Relaxed structures: Fm-3m CaF2(111) on Cmcm InVO4(010)

6 cells of CaF2(111) on 2 of InVO4(010), with [1-21] along [001]; the film is strained by −0.1% and −0.4% in the plane and +0.3% along its normal. The learned potential PET-MAD placed the film on the substrate, for up to three pairs of terminations. DFT then relaxed up to 6 Å on each side of the interface, with the rest of the substrate held and the rest of the film rigid, and the same atoms of each slab alone.

The strained slab of Fm-3m CaF2(111) alone (36 Ca and 72 F atoms), relaxed in r2SCAN+rVV10:
108
Lattice="0 6.6208 0 -11.5021 0 0 0 0 30.72" pbc="T T F"
F -10.659 1.189 6.724
F -6.825 1.188 6.724
F -2.991 1.189 6.723
F -8.742 4.499 6.723
F -4.908 4.498 6.722
F -1.074 4.499 6.724
Ca -8.742 0.085 7.524
Ca -4.908 0.084 7.524
Ca -1.074 0.085 7.523
Ca -10.659 3.395 7.523
Ca -6.825 3.395 7.524
Ca -2.991 3.394 7.524
F -8.742 2.293 8.316
F -4.909 2.292 8.316
F -1.074 2.293 8.316
F -10.659 5.603 8.316
F -6.826 5.603 8.316
F -2.99 5.603 8.316
F -8.742 0.082 9.858
F -4.909 0.083 9.858
F -1.075 0.082 9.858
F -10.66 3.393 9.858
F -6.825 3.392 9.859
F -2.991 3.393 9.858
Ca -4.909 2.29 10.65
Ca -1.075 2.29 10.65
Ca -10.66 5.6 10.65
Ca -2.992 5.6 10.65
Ca -8.743 2.289 10.65
Ca -6.826 5.6 10.65
F -10.66 1.187 11.437
F -6.826 1.187 11.437
F -2.992 1.187 11.437
F -8.743 4.497 11.437
F -4.909 4.497 11.437
F -1.075 4.497 11.437
F -8.744 2.287 13
F -4.91 2.287 13
F -1.076 2.287 13
F -10.661 5.597 13
F -6.827 5.597 13
F -2.993 5.597 13
Ca -10.661 1.185 13.79
Ca -6.827 1.185 13.79
Ca -2.993 1.185 13.79
Ca -8.744 4.496 13.79
Ca -4.91 4.496 13.79
Ca -1.076 4.496 13.79
F -8.744 0.083 14.579
F -4.91 0.083 14.579
F -1.076 0.083 14.579
F -10.661 3.394 14.579
F -6.827 3.394 14.579
F -2.993 3.394 14.579
F -10.661 1.183 16.142
F -6.827 1.183 16.142
F -2.993 1.183 16.142
F -8.744 4.494 16.142
F -4.91 4.494 16.142
F -1.076 4.494 16.142
Ca -8.744 0.082 16.931
Ca -4.91 0.082 16.931
Ca -1.076 0.082 16.931
Ca -10.661 3.392 16.931
Ca -6.827 3.392 16.931
Ca -2.993 3.392 16.931
F -8.744 2.29 17.72
F -4.91 2.29 17.72
F -1.076 2.29 17.72
F -10.661 5.601 17.72
F -6.827 5.601 17.72
F -2.993 5.601 17.72
F -8.744 0.077 19.29
F -4.91 0.077 19.29
F -1.076 0.077 19.29
F -10.661 3.388 19.29
F -6.827 3.388 19.29
F -2.993 3.388 19.29
Ca -8.748 2.286 20.083
Ca -4.914 2.286 20.083
Ca -1.08 2.286 20.083
Ca -10.665 5.597 20.083
Ca -6.831 5.597 20.083
Ca -2.997 5.597 20.083
F -10.661 1.184 20.871
F -6.827 1.184 20.871
F -2.993 1.184 20.871
F -8.744 4.494 20.871
F -4.91 4.494 20.871
F -1.076 4.494 20.871
F -8.74 2.284 22.412
F -4.906 2.284 22.412
F -1.072 2.284 22.412
F -10.657 5.594 22.412
F -6.823 5.594 22.412
F -2.989 5.594 22.412
Ca -10.659 1.18 23.207
Ca -6.825 1.18 23.207
Ca -2.991 1.18 23.207
Ca -8.742 4.49 23.207
Ca -4.908 4.49 23.207
Ca -1.074 4.49 23.207
F -8.74 0.08 24.02
F -4.906 0.08 24.02
F -1.072 0.08 24.02
F -10.657 3.39 24.02
F -6.823 3.39 24.02
F -2.989 3.39 24.02
